Relaxed point defects in VMgO2 (Fd-3m)

Each is one defect in a periodic cell, named by the atoms that it adds and removes. Nearby atoms may have rearranged, and its site needn't be the most stable one. Unless it was free, the lattice is the bulk crystal's, which may come from another functional.

One V vacancy (Mg32O64V31, net moment 1 μB), relaxed in r2SCAN+U:
127
Lattice="-8.5202 -8.5202 0 -8.5202 8.5202 0 8.5202 0 -8.538" pbc="T T T"
O 2.112 -4.271 -8.504
O 0.036 -2.174 -8.504
O -6.262 0.011 -8.517
O -2.156 0.048 -8.505
Mg 4.246 0.018 -8.535
O 6.252 0.007 -8.518
V -6.459 2.078 -8.477
O -4.249 2.089 -8.494
O 4.281 2.098 -8.508
V 2.109 2.16 -8.535
Mg -0.004 4.243 -8.532
O 2.1 4.317 -8.501
Mg -2.053 -8.506 -6.478
Mg -8.525 -2.058 -6.463
V -6.455 0.051 -6.473
O -2.082 6.431 -6.455
O -2.148 -6.435 -6.441
V 0.027 -6.407 -6.447
O -4.309 -4.278 -6.37
V -2.152 -4.289 -6.408
Mg -6.39 -4.238 -6.408
O 0.032 -4.215 -6.414
Mg 2.131 -4.241 -6.396
O 2.102 -2.173 -6.437
O -6.428 -2.086 -6.441
V -4.239 -2.096 -6.413
O -2.087 -2.098 -6.371
Mg -0.009 -2.138 -6.4
V 4.287 -2.093 -6.404
Mg -2.123 0.013 -6.399
O -0.046 -0.032 -6.37
V 2.107 -0.017 -6.399
O 4.278 0.047 -6.422
O -4.251 0.057 -6.438
Mg -4.242 2.135 -6.397
O -2.156 2.1 -6.433
Mg 4.26 2.119 -6.411
O -6.333 2.154 -6.38
V 0.027 2.162 -6.398
O 2.172 2.166 -6.372
O -4.304 4.237 -6.373
V -2.15 4.259 -6.421
O 0.032 4.321 -6.435
O -8.519 -0.014 -6.278
O -4.311 -6.354 -4.288
V -2.154 -6.371 -4.282
O -6.351 -4.282 -4.299
Mg -4.272 -4.255 -4.272
Mg -10.641 -2.127 -4.278
O -8.572 -2.107 -4.301
V -6.428 -2.102 -4.27
Mg -2.135 -2.13 -4.283
V 2.102 -2.092 -4.267
V -12.759 -0.017 -4.266
O -10.617 -0.033 -4.304
Mg -8.538 0.011 -4.266
V -4.251 -0.023 -4.286
O -2.105 -0.031 -4.3
Mg -0.011 0.018 -4.272
O -6.418 0.052 -4.297
Mg -6.391 2.135 -4.255
Mg 2.127 2.121 -4.26
O -4.308 2.162 -4.302
V -2.149 2.155 -4.257
O -6.35 4.236 -4.297
V 0.017 4.239 -4.272
V -8.497 4.252 -4.252
Mg -4.265 4.272 -4.266
O -2.166 4.311 -4.25
O -2.162 -4.212 -4.236
O -4.236 -2.17 -4.24
O -0.052 -2.101 -4.24
O 2.106 0.052 -4.237
O -8.49 2.105 -4.238
O 0.033 2.096 -4.233
O -4.239 6.351 -4.239
O 0.014 -0.002 -2.26
O -4.237 -4.216 -2.165
O -10.686 -2.172 -2.166
O -2.154 -2.187 -2.158
O -8.488 0.047 -2.168
O -6.422 2.087 -2.167
O -4.242 4.31 -2.168
O -6.432 -6.438 -2.084
V -4.259 -6.37 -2.117
Mg -10.64 -4.259 -2.127
O -8.567 -4.277 -2.116
V -6.427 -4.287 -2.134
V -8.503 -2.107 -2.138
O -6.347 -2.102 -2.1
Mg -4.279 -2.131 -2.142
V -0.051 -2.065 -2.065
O -12.841 -0.032 -2.103
V -10.682 -0.026 -2.14
Mg -6.382 0.01 -2.137
O -4.305 -0.032 -2.123
V -2.114 -0.027 -2.091
Mg 2.058 0.006 -2.074
Mg -8.533 2.123 -2.139
O -2.085 2.148 -2.097
Mg -0.014 2.054 -2.06
O -10.619 2.156 -2.105
V -4.231 2.153 -2.129
Mg -10.655 4.241 -2.141
V -6.424 4.239 -2.125
O -8.578 4.252 -2.099
O -6.435 6.429 -2.096
Mg -4.282 6.391 -2.13
V -2.077 -2.061 -0.062
O -8.529 -6.252 -0.02
O -10.618 -4.28 -0.029
Mg -8.538 -4.246 -0.003
O -12.837 -2.1 -0.037
V -10.68 -2.108 -0.003
Mg -6.377 -2.143 0
O -4.248 -2.112 -0.034
Mg -12.763 0.004 -0.006
V -8.495 -0.025 0
O -6.346 -0.036 -0.033
Mg -10.644 2.125 0
Mg -2.056 2.056 0
O -8.568 2.156 -0.033
V -12.751 4.231 0
V -4.239 4.239 0
O -10.608 4.25 -0.044
O -8.532 6.262 -0.021
Mg -6.446 6.446 0
